Relaxed structures: NaLiZnSe2

In NaLiZnSe2, a fraction x of the Se atoms was replaced by S. Every composition used one cell of 10 atoms with 4 of these sites, and the atoms and the lattice relaxed.

NaLiZnSe2 (Cm), relaxed in PBEsol (our DFT code):
{"group": "Cm", "cell": {"a": 7.114, "b": 4.108, "c": 7.036, "beta": 90.0}, "sites": [["Li", "2a", 0.3333, 0, 0.3341], ["Na", "2a", 0, 0, 0.9982], ["Se", "2a", 0.1667, 0.5, 0.2388], ["Se", "2a", 0.3333, 0, 0.71], ["Zn", "2a", 0.1667, 0.5, 0.5821]]}

NaLiZnSe2 (Cm), relaxed in LDA+U (VASP):
{"group": "Cm", "cell": {"a": 6.982, "b": 4.032, "c": 6.872, "beta": 90.02}, "sites": [["Li", "2a", 0.3333, 0, 0.3342], ["Na", "2a", 0.4999, 0.5, 0.9968], ["Se", "2a", 0.1666, 0.5, 0.2391], ["Se", "2a", 0.3334, 0, 0.7099], ["Zn", "2a", 0.1668, 0.5, 0.583]]}

NaLiZnSe2 (started in Cm), relaxed in r2SCAN (our DFT code):
{"group": "P3m1", "cell": {"a": 4.135, "c": 7.054}, "sites": [["Li", "1a", 0, 0, 0.6679], ["Na", "1b", "1/3", "2/3", 0.0019], ["Se", "1a", 0, 0, 0.2897], ["Se", "1c", "2/3", "1/3", 0.7605], ["Zn", "1c", "2/3", "1/3", 0.417]]}

NaLiZnSe2 (Cm), relaxed in HSE06 (our DFT code):
{"group": "Cm", "cell": {"a": 7.187, "b": 4.146, "c": 7.106, "beta": 90.01}, "sites": [["Li", "2a", 0.3334, 0, 0.669], ["Na", "2a", 0, 0, 0.9995], ["Se", "2a", 0.1666, 0.5, 0.7598], ["Se", "2a", 0.3333, 0, 0.2915], ["Zn", "2a", 0.1667, 0.5, 0.4171]]}

Na2Li2Zn2Se3S (Cm), relaxed in r2SCAN (our DFT code):
{"group": "Cm", "cell": {"a": 15.654, "b": 4.084, "c": 7.074, "beta": 116.85}, "sites": [["Li", "2a", 0.3317, 0.5, 0.4973], ["Li", "2a", 0.3325, 0, 0.0002], ["Na", "2a", 0.0027, 0, 0.9993], ["Na", "2a", 0.0039, 0.5, 0.5072], ["S", "2a", 0.1495, 0, 0.8159], ["Se", "2a", 0.1429, 0.5, 0.3097], ["Se", "2a", 0.3802, 0.5, 0.2131], ["Se", "2a", 0.3802, 0, 0.7138], ["Zn", "2a", 0.2065, 0, 0.5479], ["Zn", "2a", 0.2068, 0.5, 0.0325]]}

Na2Li2Zn2Se3S (Cm), relaxed in HSE06 (our DFT code):
{"group": "Cm", "cell": {"a": 15.762, "b": 4.095, "c": 7.1, "beta": 116.74}, "sites": [["Li", "2a", 0.3322, 0.5, 0.4977], ["Li", "2a", 0.3329, 0, 0.0005], ["Na", "2a", 0.0014, 0, 0.9988], ["Na", "2a", 0.0025, 0.5, 0.5051], ["S", "2a", 0.1508, 0, 0.8172], ["Se", "2a", 0.1438, 0.5, 0.3106], ["Se", "2a", 0.3798, 0.5, 0.2129], ["Se", "2a", 0.3799, 0, 0.7135], ["Zn", "2a", 0.2067, 0, 0.5481], ["Zn", "2a", 0.2069, 0.5, 0.0325]]}

NaLiZnSeS (Cm), relaxed in LDA+U (VASP):
{"group": "Cm", "cell": {"a": 15.071, "b": 3.935, "c": 6.819, "beta": 116.84}, "sites": [["Li", "2a", 0.3326, 0.5, 0.5054], ["Li", "2a", 0.3345, 0, 0.9947], ["Na", "2a", 0.0042, 0.5, 0.5181], ["Na", "2a", 0.4993, 0.5, 0.9856], ["S", "2a", 0.15, 0, 0.8164], ["S", "2a", 0.3753, 0, 0.7079], ["Se", "2a", 0.1419, 0.5, 0.3087], ["Se", "2a", 0.3831, 0.5, 0.217], ["Zn", "2a", 0.2078, 0.5, 0.0354], ["Zn", "2a", 0.2082, 0, 0.5477]]}

NaLiZnSeS (Cm), relaxed in r2SCAN (our DFT code):
{"group": "Cm", "cell": {"a": 15.475, "b": 4.038, "c": 6.997, "beta": 116.83}, "sites": [["Li", "2a", 0.334, 0.5, 0.5072], ["Li", "2a", 0.3354, 0, 0.9953], ["Na", "2a", 0.0033, 0.5, 0.5158], ["Na", "2a", 0.499, 0.5, 0.9867], ["S", "2a", 0.1491, 0, 0.8153], ["S", "2a", 0.3758, 0, 0.7088], ["Se", "2a", 0.142, 0.5, 0.3089], ["Se", "2a", 0.3824, 0.5, 0.2162], ["Zn", "2a", 0.2077, 0.5, 0.0355], ["Zn", "2a", 0.2082, 0, 0.5472]]}

NaLiZnSeS (Cm), relaxed in HSE06 (our DFT code):
{"group": "Cm", "cell": {"a": 15.576, "b": 4.048, "c": 7.022, "beta": 116.73}, "sites": [["Li", "2a", 0.1641, 0.5, 0.0047], ["Li", "2a", 0.1655, 0, 0.4919], ["Na", "2a", 0.0023, 0, 0.0139], ["Na", "2a", 0.4979, 0, 0.4859], ["S", "2a", 0.1244, 0.5, 0.2914], ["S", "2a", 0.3499, 0.5, 0.1837], ["Se", "2a", 0.1179, 0, 0.784], ["Se", "2a", 0.3572, 0, 0.6904], ["Zn", "2a", 0.2917, 0.5, 0.4527], ["Zn", "2a", 0.2922, 0, 0.9645]]}

Na2Li2Zn2SeS3 (Cm), relaxed in r2SCAN (our DFT code):
{"group": "Cm", "cell": {"a": 15.3, "b": 3.988, "c": 6.909, "beta": 116.78}, "sites": [["Li", "2a", 0.167, 0.5, 0.9927], ["Li", "2a", 0.1671, 0, 0.5084], ["Na", "2a", 0.4947, 0.5, 0.9856], ["Na", "2a", 0.4979, 0, 0.5069], ["S", "2a", 0.1244, 0, 0.792], ["S", "2a", 0.3531, 0, 0.6863], ["S", "2a", 0.3534, 0.5, 0.1864], ["Se", "2a", 0.1175, 0.5, 0.2835], ["Zn", "2a", 0.2939, 0, 0.9628], ["Zn", "2a", 0.2942, 0.5, 0.4585]]}

Na2Li2Zn2SeS3 (Cm), relaxed in HSE06 (our DFT code):
{"group": "Cm", "cell": {"a": 15.399, "b": 3.998, "c": 6.932, "beta": 116.67}, "sites": [["Li", "2a", 0.1666, 0.5, 0.992], ["Li", "2a", 0.1666, 0, 0.5083], ["Na", "2a", 0.4959, 0.5, 0.9867], ["Na", "2a", 0.4993, 0, 0.5084], ["S", "2a", 0.1247, 0, 0.7922], ["S", "2a", 0.3522, 0, 0.6854], ["S", "2a", 0.3523, 0.5, 0.1852], ["Se", "2a", 0.1177, 0.5, 0.2838], ["Zn", "2a", 0.2938, 0, 0.9628], ["Zn", "2a", 0.294, 0.5, 0.4584]]}

NaLiZnS2 (P3m1), relaxed in PBEsol (our DFT code):
{"group": "P3m1", "cell": {"a": 3.919, "c": 6.74}, "sites": [["Li", "1c", "2/3", "1/3", 0.3304], ["Na", "1b", "1/3", "2/3", 0.9975], ["S", "1a", 0, 0, 0.2437], ["S", "1c", "2/3", "1/3", 0.7067], ["Zn", "1a", 0, 0, 0.5847]]}

NaLiZnS2 (started in P3m1), relaxed in LDA+U (VASP):
{"group": "Cm", "cell": {"a": 6.653, "b": 3.841, "c": 6.576, "beta": 90.01}, "sites": [["Li", "2a", 0.3333, 0, 0.6688], ["Na", "2a", 0.0001, 0, 0.004], ["S", "2a", 0.1667, 0.5, 0.7555], ["S", "2a", 0.3332, 0, 0.2939], ["Zn", "2a", 0.1666, 0.5, 0.4147]]}
